Relaxed surfaces of Hf3B6TaSn2 (P3m1)

Miller indices refer to the conventional cell with roughly a = 3.2 Å, c = 18.0 Å. A slab's termination, or an adsorbate's site, needn't be the most stable one. Unless it was free, the lattice is the bulk crystal's, which may come from another functional.

A (0001) slab (6 B, 3 Hf, 2 Sn and 1 Ta atoms), relaxed in r2SCAN with the first 4 atoms held:
12
Lattice="3.1668 0 0 -1.5834 2.7426 0 0 0 29.8737" pbc="T T F"
Ta 0 0 13.202
B 1.583 0.914 14.827
B 0 1.828 14.83
Hf 0 0 16.531
Sn 1.583 0.914 7.327
Hf 0 0 9.932
B 1.583 0.914 11.569
B 0 1.828 11.559
B 1.583 0.914 18.274
B 0 1.828 18.286
Hf 0 0 19.949
Sn 1.583 0.914 22.556

A (11-20) slab (42 B, 21 Hf, 14 Sn and 7 Ta atoms), relaxed in r2SCAN:
84
Lattice="5.4851 0 0 0 17.7998 0 0 0 24.5005" pbc="T T F"
Sn 3.764 12.33 7.311
Sn 3.746 15.35 7.295
Hf 5.45 0.197 7.411
Hf 5.449 9.682 7.384
Hf 5.472 6.488 7.524
B 1.814 1.664 7.57
B 3.639 1.682 7.577
B 1.829 4.784 7.619
B 3.632 4.783 7.615
B 1.828 8.243 7.553
B 3.627 8.22 7.563
Ta 5.473 3.262 7.679
Sn 0.928 15.353 8.641
Sn 0.919 12.328 8.669
Hf 2.723 17.759 8.947
Hf 2.721 9.93 8.971
B 0.906 1.596 9.122
B 4.561 1.587 9.126
Ta 2.732 3.215 9.103
B 0.908 4.861 9.149
B 4.558 4.862 9.148
Hf 2.732 6.546 9.06
B 0.898 8.252 9.095
B 4.566 8.265 9.102
Sn 3.694 15.285 10.448
Sn 3.703 12.397 10.463
Hf 0.003 9.984 10.629
Hf 0.005 17.686 10.621
B 1.826 1.513 10.679
B 3.659 1.524 10.68
Ta 5.48 3.192 10.702
B 1.813 4.856 10.703
B 3.66 4.853 10.702
Hf 5.478 6.578 10.692
B 1.824 8.345 10.671
B 3.658 8.331 10.671
B 0.916 1.509 12.25
B 4.575 1.498 12.25
Ta 2.741 3.174 12.25
B 0.914 4.853 12.25
B 4.562 4.855 12.25
Hf 2.741 6.584 12.25
B 0.922 8.341 12.25
B 4.568 8.357 12.25
Hf 2.759 10.039 12.25
Sn 0.917 12.401 12.25
Sn 0.934 15.283 12.25
Hf 2.761 17.649 12.25
B 1.826 1.513 13.822
B 3.659 1.524 13.82
Ta 5.48 3.192 13.799
B 1.813 4.856 13.798
B 3.66 4.853 13.799
Hf 5.478 6.578 13.809
B 1.824 8.345 13.83
B 3.658 8.331 13.83
Hf 0.003 9.984 13.871
Hf 0.005 17.686 13.879
Sn 3.703 12.397 14.038
Sn 3.694 15.285 14.052
B 0.906 1.596 15.378
B 4.561 1.587 15.375
Ta 2.732 3.215 15.398
B 0.908 4.861 15.352
B 4.558 4.862 15.353
Hf 2.732 6.546 15.44
B 0.898 8.252 15.406
B 4.566 8.265 15.398
Hf 2.721 9.93 15.529
Hf 2.723 17.759 15.553
Sn 0.919 12.328 15.831
Sn 0.928 15.353 15.859
Ta 5.473 3.262 16.822
B 1.814 1.664 16.931
B 3.639 1.682 16.924
B 1.829 4.784 16.882
B 3.632 4.783 16.885
B 1.828 8.243 16.947
B 3.627 8.22 16.938
Hf 5.472 6.488 16.976
Hf 5.45 0.197 17.089
Hf 5.449 9.682 17.117
Sn 3.764 12.33 17.19
Sn 3.746 15.35 17.205

A (11-23) slab (42 B, 21 Hf, 14 Sn and 7 Ta atoms), relaxed in r2SCAN with the first 36 atoms held:
84
Lattice="5.4851 0 0 2.7426 18.4227 0 0 0 28.0144" pbc="T T F"
B 0.914 5.968 11.81
B 4.571 5.977 11.812
Ta 5.485 0.653 12.03
Sn 3.657 13.158 12.09
Hf 2.743 7.593 12.243
B 1.828 2.226 12.45
B 3.657 2.223 12.449
Hf 5.485 15.487 12.711
Hf 5.485 3.869 12.888
Sn 6.399 9.923 12.865
B 3.657 17.081 13.137
B 7.314 17.077 13.135
B 1.828 5.569 13.342
B 3.657 5.56 13.339
Ta 2.743 0.245 13.56
Sn 6.399 12.75 13.62
Hf 5.485 7.184 13.773
B 0.914 1.814 13.979
B 4.571 1.817 13.98
Hf 2.743 15.079 14.241
Hf 2.743 3.461 14.418
Sn 3.657 9.515 14.395
B 4.571 16.668 14.665
B 6.399 16.673 14.666
B 0.914 5.151 14.869
B 4.571 5.161 14.872
Sn 3.657 12.342 15.149
Ta 2.743 18.259 15.09
Hf 2.743 6.776 15.303
B 1.828 1.409 15.509
B 3.657 1.406 15.509
Hf 5.485 14.671 15.771
Hf 5.485 3.053 15.948
Sn 6.399 9.106 15.925
B 3.657 16.265 16.196
B 7.314 16.26 16.195
Sn 6.355 14.512 7.233
Hf 2.703 17.091 8.075
B 1.822 0.006 8.622
B 3.641 0.021 8.644
Sn 3.557 14.253 8.601
Ta 5.482 1.518 9.134
B 1.833 2.998 9.46
B 3.64 3 9.462
Hf 5.487 16.428 9.552
Hf 5.48 4.685 9.833
B 7.31 17.949 10.109
B 3.652 17.957 10.103
B 1.852 6.386 10.349
B 3.635 6.359 10.347
Sn 6.402 13.504 10.272
Ta 2.737 1.095 10.501
Hf 5.472 7.819 10.595
B 0.914 2.671 10.96
B 4.565 2.671 10.959
Hf 2.741 15.931 11.144
Hf 2.74 4.314 11.319
Sn 3.851 10.311 11.344
B 4.568 17.477 11.597
B 6.402 17.491 11.61
B 1.826 4.744 16.406
B 3.659 4.727 16.393
Ta 5.483 17.822 16.628
Sn 6.575 11.943 16.67
Hf 5.483 6.309 16.861
B 0.914 0.997 17.01
B 4.565 0.997 17.01
Hf 2.728 14.436 17.395
Hf 2.737 2.592 17.51
Sn 3.691 8.746 17.732
B 4.585 15.883 17.666
B 6.384 15.905 17.666
B 0.903 4.248 17.914
B 4.574 4.259 17.905
Ta 2.74 17.483 18.009
Hf 2.749 5.832 18.433
B 1.835 0.521 18.471
B 3.641 0.522 18.47
Hf 5.479 2.134 18.986
B 1.838 3.837 19.4
B 3.625 3.814 19.378
Sn 6.293 7.968 19.4
Hf 5.434 5.138 19.946
Sn 3.619 7.794 20.755

A (11-23) slab (42 B, 21 Hf, 14 Sn and 7 Ta atoms), relaxed in r2SCAN with the first 32 atoms held:
84
Lattice="5.4851 0 0 2.7426 18.4227 0 0 0 25.5034" pbc="T T F"
Hf 5.485 17.121 10.822
Hf 5.485 5.502 10.999
Sn 6.399 11.556 10.976
B 0.914 0.292 11.247
B 4.571 0.287 11.246
B 1.828 7.202 11.453
B 3.657 7.193 11.45
Ta 2.743 1.878 11.671
Sn 6.399 14.383 11.73
Hf 5.485 8.818 11.884
B 0.914 3.448 12.09
B 4.571 3.451 12.09
Hf 2.743 16.712 12.352
Hf 2.743 5.094 12.529
Sn 3.657 11.148 12.506
B 4.571 18.302 12.776
B 6.399 18.306 12.777
B 4.571 6.794 12.983
B 6.399 6.785 12.98
Ta 5.485 1.469 13.201
Sn 3.657 13.975 13.26
Hf 2.743 8.409 13.414
B 1.828 3.042 13.62
B 3.657 3.039 13.62
Hf 5.485 16.304 13.882
Sn 6.399 10.74 14.036
Hf 5.485 4.686 14.059
B 3.657 17.898 14.307
B 7.314 17.893 14.306
B 1.828 6.385 14.512
B 3.657 6.376 14.51
Ta 2.743 1.061 14.73
B 1.947 4.606 7.713
B 3.532 4.601 7.712
Hf 5.501 18.18 7.795
Sn 6.435 12.35 7.873
Hf 5.479 6.351 7.991
Sn 6.436 15.368 8.18
B 0.889 1.129 8.274
B 4.577 1.135 8.274
B 1.837 7.998 8.442
B 3.648 7.98 8.439
Ta 2.737 2.674 8.707
Hf 5.479 9.483 8.663
B 0.884 4.207 8.967
B 4.595 4.211 8.969
Sn 3.637 11.955 9.207
Hf 2.717 17.585 9.283
Hf 2.742 5.971 9.47
B 1.821 0.697 9.761
B 3.653 0.708 9.769
Sn 3.686 14.857 9.8
B 4.578 7.589 9.939
B 6.395 7.577 9.934
Ta 5.485 2.27 10.135
Hf 2.755 9.218 10.281
B 1.828 3.863 10.574
B 3.653 3.861 10.572
Hf 5.472 8.02 14.982
Sn 6.394 13.543 15.015
B 0.911 2.651 15.151
B 4.572 2.651 15.152
Hf 2.762 15.923 15.542
Hf 2.742 4.273 15.642
B 4.581 17.487 15.789
B 6.396 17.493 15.79
B 0.906 5.939 16.003
B 4.571 5.947 16.008
Sn 3.653 10.293 15.979
Ta 5.48 0.681 16.211
Hf 2.726 7.536 16.483
B 1.845 2.196 16.625
B 3.639 2.201 16.623
Sn 3.576 13.195 16.716
Hf 5.483 3.902 17.104
Hf 5.473 15.654 17.099
B 3.663 17.266 17.335
B 7.302 17.252 17.33
Ta 2.737 0.26 17.54
B 1.835 5.552 17.511
B 3.634 5.554 17.511
Sn 6.425 9.751 17.563
Hf 5.501 6.908 17.99
Sn 6.377 12.76 18.042

A (11-22) slab (42 B, 21 Hf, 14 Sn and 7 Ta atoms), relaxed in r2SCAN with the first 34 atoms held:
84
Lattice="5.4851 0 0 0 18.0793 0 0 0 26.959" pbc="T T F"
B 0.914 0.159 11.329
B 4.571 0.154 11.328
Ta 2.743 1.775 11.617
Sn 3.657 11.082 11.664
B 0.914 3.374 11.901
B 4.571 3.377 11.902
Hf 2.743 5.052 12.2
Sn 3.657 13.963 12.177
B 0.914 6.775 12.506
B 4.571 6.784 12.508
Hf 0 16.336 12.599
Hf 2.743 8.43 12.801
B 1.828 17.956 12.887
B 3.657 17.961 12.888
Ta 0 1.497 13.176
Sn 0.914 10.805 13.223
B 1.828 3.1 13.461
B 3.657 3.097 13.46
Sn 0.914 13.686 13.736
Hf 0 4.775 13.759
B 1.828 6.507 14.067
B 3.657 6.497 14.065
Hf 2.743 16.059 14.158
Hf 0 8.153 14.36
B 0.914 17.683 14.447
B 4.571 17.678 14.446
Ta 2.743 1.22 14.735
Sn 3.657 10.528 14.782
B 0.914 2.82 15.019
B 4.571 2.823 15.02
Hf 2.743 4.497 15.318
Sn 3.657 13.408 15.295
B 0.914 6.22 15.624
B 4.571 6.229 15.626
Sn 0.808 14.866 7.213
Hf 2.706 17.533 7.853
B 4.562 0.838 8.279
B 0.896 0.853 8.295
Sn 3.537 14.751 8.579
Ta 2.736 2.383 8.657
B 0.895 3.882 8.856
B 4.572 3.884 8.858
Hf 2.733 5.586 9.082
B 0.896 7.28 9.45
B 4.577 7.308 9.445
Hf 5.474 17.002 9.363
Hf 2.716 8.758 9.58
B 1.822 0.482 9.8
B 3.649 0.491 9.797
Ta 5.478 2.078 10.057
Sn 1.087 11.313 10.128
Sn 0.914 14.234 10.262
B 1.819 3.685 10.38
B 3.656 3.685 10.38
Hf 5.479 5.346 10.6
B 1.828 7.019 10.968
B 3.643 7.01 10.96
Hf 2.746 16.632 10.996
Hf 5.467 8.677 11.177
Hf 5.471 15.801 15.803
Hf 2.746 7.837 15.951
B 1.823 17.427 15.97
B 3.652 17.434 15.974
Ta 5.48 0.931 16.303
B 1.82 2.55 16.549
B 3.656 2.551 16.548
Sn 0.936 10.24 16.676
Sn 1.067 13.155 16.832
Hf 5.478 4.182 16.909
B 1.828 5.875 17.162
B 3.643 5.864 17.17
Hf 2.718 15.712 17.349
B 0.907 17.208 17.503
B 4.565 17.188 17.509
Hf 5.48 7.485 17.572
Ta 2.737 0.708 17.705
B 0.895 2.202 18.045
B 4.576 2.202 18.045
Hf 2.735 3.849 18.422
Sn 3.528 9.693 18.381
B 0.881 5.553 18.671
B 4.578 5.58 18.693
Hf 2.696 6.914 19.126
Sn 0.829 9.655 19.728

A (11-22) slab (42 B, 21 Hf, 14 Sn and 7 Ta atoms), relaxed in r2SCAN with the first 32 atoms held:
84
Lattice="5.4851 0 0 0 18.0793 0 0 0 25.6756" pbc="T T F"
Hf 0 5.884 10.916
Sn 0.914 14.795 10.893
B 1.828 7.616 11.225
B 3.657 7.607 11.223
Hf 2.743 17.168 11.316
Hf 0 9.262 11.517
B 0.914 0.713 11.605
B 4.571 0.709 11.604
Ta 2.743 2.329 11.892
Sn 3.657 11.637 11.94
B 0.914 3.929 12.177
B 4.571 3.932 12.177
Hf 2.743 5.607 12.475
Sn 3.657 14.518 12.452
B 0.914 7.329 12.782
B 4.571 7.339 12.783
Hf 0 16.891 12.875
Hf 2.743 8.985 13.076
B 1.828 0.431 13.163
B 3.657 0.436 13.164
Ta 0 2.052 13.451
Sn 0.914 11.36 13.499
B 1.828 3.655 13.736
B 3.657 3.652 13.736
Hf 0 5.33 14.034
Sn 0.914 14.24 14.011
B 1.828 7.061 14.342
B 3.657 7.052 14.341
Hf 2.743 16.614 14.434
Hf 0 8.708 14.635
B 0.914 0.159 14.723
B 4.571 0.154 14.722
B 1.944 4.705 7.722
B 3.525 4.706 7.721
Sn 0.946 15.433 7.653
Hf 5.47 6.462 7.854
B 1.828 8.146 8.157
B 3.632 8.114 8.162
Hf 2.694 17.962 8.183
Hf 5.448 9.599 8.284
B 0.886 1.343 8.589
B 4.565 1.323 8.57
Sn 3.786 12.187 8.791
Ta 2.733 2.87 8.876
Sn 3.657 15.152 8.919
B 0.876 4.423 9.005
B 4.592 4.424 9.005
Hf 2.735 6.212 9.357
B 0.898 7.848 9.679
B 4.568 7.857 9.688
Hf 5.471 17.505 9.673
Hf 2.725 9.517 9.883
B 1.817 0.99 10.09
B 3.649 0.997 10.085
Sn 0.905 11.926 10.098
Ta 5.478 2.593 10.342
B 1.825 4.211 10.632
B 3.652 4.21 10.631
Ta 2.741 1.773 14.953
B 0.908 3.397 15.287
B 4.568 3.399 15.288
Sn 3.749 11.062 15.368
Hf 2.734 5.048 15.626
B 0.898 6.738 15.874
B 4.565 6.75 15.867
Sn 3.68 13.963 15.916
Hf 5.474 16.375 16.124
B 1.83 17.976 16.218
B 3.64 17.98 16.222
Hf 2.724 8.345 16.28
Ta 5.476 1.531 16.507
B 1.842 3.062 16.777
B 3.626 3.058 16.772
Hf 5.473 4.803 17.135
Sn 0.917 10.707 17.13
Sn 1.049 13.712 17.237
B 1.825 6.446 17.4
B 3.63 6.419 17.383
Hf 2.708 16.291 17.646
Hf 5.435 7.863 17.795
B 0.908 17.878 17.778
B 4.55 17.858 17.783
Ta 2.729 1.229 17.859
Sn 3.686 10.376 18.405

A (11-21) slab (42 B, 21 Hf, 14 Sn and 7 Ta atoms), relaxed in r2SCAN with the first 34 atoms held:
84
Lattice="5.4851 0 0 2.7426 17.8701 0 0 0 25.7811" pbc="T T F"
Hf 2.743 17.229 10.868
B 1.828 0.997 11.014
B 3.657 1.002 11.014
Ta 5.485 2.637 11.16
B 1.828 4.259 11.304
B 3.657 4.256 11.304
Hf 5.485 5.953 11.455
B 1.828 7.705 11.61
B 3.657 7.696 11.61
Hf 5.485 9.371 11.759
Sn 3.657 11.773 11.972
Sn 3.657 14.688 12.232
Hf 5.485 17.089 12.445
B 0.914 0.862 12.591
B 4.571 0.857 12.591
Ta 2.743 2.497 12.737
B 0.914 4.115 12.881
B 4.571 4.118 12.881
Hf 2.743 5.813 13.032
B 4.571 7.565 13.188
B 6.399 7.556 13.187
Hf 2.743 9.231 13.336
Sn 6.399 11.633 13.55
Sn 6.399 14.547 13.809
Hf 2.743 16.948 14.022
B 1.828 0.717 14.168
B 3.657 0.722 14.169
Ta 5.485 2.357 14.314
B 1.828 3.978 14.458
B 3.657 3.975 14.458
Hf 5.485 5.673 14.609
B 1.828 7.425 14.765
B 3.657 7.415 14.764
Hf 5.485 9.09 14.913
Sn 6.433 15.235 7.255
Hf 8.178 17.807 7.647
B 1.815 1.38 7.923
B 3.638 1.403 7.94
Ta 5.476 2.956 8.16
B 1.832 4.483 8.227
B 3.634 4.485 8.228
Hf 5.473 6.196 8.3
B 1.832 7.944 8.509
B 3.628 7.916 8.516
Hf 5.449 9.391 8.487
Sn 3.664 15.021 8.561
Sn 3.813 12.033 8.768
Hf 5.469 17.447 9.174
B 0.903 1.178 9.467
B 4.561 1.172 9.472
Ta 2.733 2.792 9.577
B 0.913 4.422 9.758
B 4.562 4.421 9.758
Hf 2.736 6.099 9.836
B 4.569 7.799 10.049
B 6.384 7.791 10.042
Hf 2.729 9.475 10.103
Sn 6.405 11.88 10.088
Sn 6.483 14.818 10.347
Sn 3.741 11.496 15.424
B 0.907 0.61 15.718
B 4.564 0.606 15.714
Sn 3.668 14.43 15.704
Hf 5.474 16.836 15.703
Ta 2.735 2.213 15.901
B 0.912 3.852 16.008
B 4.562 3.853 16.008
Hf 2.733 5.514 16.223
B 4.567 7.229 16.317
B 6.38 7.219 16.326
Hf 2.724 8.865 16.582
Sn 6.543 14.275 17.019
Sn 6.406 11.285 17.206
B 1.819 0.511 17.267
B 3.641 0.534 17.26
Ta 5.477 2.122 17.321
Hf 2.705 16.912 17.269
B 1.833 3.638 17.524
B 3.634 3.637 17.525
Hf 5.474 5.335 17.757
B 3.626 7.044 17.85
B 1.829 7.07 17.862
Hf 5.434 8.484 18.152
Sn 3.709 11.069 18.503

A (11-21) slab (42 B, 21 Hf, 14 Sn and 7 Ta atoms), relaxed in r2SCAN with the first 32 atoms held:
84
Lattice="5.4851 0 0 2.7426 17.8701 0 0 0 25.8268" pbc="T T F"
Ta 5.485 2.918 10.946
B 1.828 4.539 11.09
B 3.657 4.536 11.09
Hf 5.485 6.234 11.241
B 1.828 7.986 11.397
B 3.657 7.976 11.396
Hf 5.485 9.651 11.545
Sn 3.657 12.054 11.759
Sn 3.657 14.968 12.018
Hf 5.485 17.369 12.232
B 0.914 1.143 12.378
B 4.571 1.138 12.377
Ta 2.743 2.778 12.523
B 0.914 4.396 12.667
B 4.571 4.399 12.667
Hf 2.743 6.093 12.818
B 4.571 7.846 12.974
B 6.399 7.836 12.973
Hf 2.743 9.511 13.122
Sn 6.399 11.914 13.336
Sn 6.399 14.828 13.595
Hf 2.743 17.229 13.809
B 1.828 0.997 13.955
B 3.657 1.002 13.955
Ta 5.485 2.637 14.1
B 1.828 4.259 14.245
B 3.657 4.256 14.244
Hf 5.485 5.953 14.395
B 1.828 7.705 14.551
B 3.657 7.696 14.55
Hf 5.485 9.371 14.699
Sn 3.657 11.773 14.913
Hf 5.5 0.202 7.474
B 1.825 1.628 7.716
B 3.642 1.621 7.715
Ta 5.481 3.226 7.949
B 3.637 4.747 8.011
B 1.835 4.75 8.014
Hf 5.476 6.473 8.087
B 1.832 8.218 8.294
B 3.63 8.191 8.298
Hf 5.451 9.668 8.273
Sn 3.722 15.347 8.324
Sn 3.781 12.317 8.493
Hf 5.465 17.716 9.037
B 4.564 1.447 9.261
B 0.909 1.454 9.266
Ta 2.739 3.059 9.356
B 0.912 4.697 9.544
B 4.563 4.697 9.544
Hf 2.736 6.375 9.618
B 4.57 8.079 9.835
B 6.385 8.071 9.828
Sn 6.411 12.157 9.821
Hf 2.73 9.758 9.882
Sn 6.421 15.111 9.99
Hf 2.734 17.481 10.614
B 1.82 1.26 10.811
B 3.663 1.274 10.814
Sn 3.632 14.707 15.378
B 0.915 0.883 15.508
B 4.573 0.874 15.51
Hf 5.501 17.113 15.488
Ta 2.737 2.492 15.692
B 0.913 4.138 15.796
B 4.566 4.137 15.798
Hf 2.737 5.806 16.022
B 4.568 7.524 16.104
B 6.383 7.514 16.111
Hf 2.724 9.196 16.347
Sn 6.398 11.586 16.806
B 1.825 0.791 17.055
B 3.651 0.808 17.057
Ta 5.48 2.406 17.111
Sn 6.349 14.607 17.074
Hf 2.729 17.166 17.11
B 1.834 3.925 17.312
B 3.638 3.926 17.315
Hf 5.476 5.636 17.542
B 1.829 7.397 17.643
B 3.628 7.369 17.631
Hf 5.446 8.835 17.914
Sn 3.757 11.463 18.149
Sn 3.652 14.446 18.475
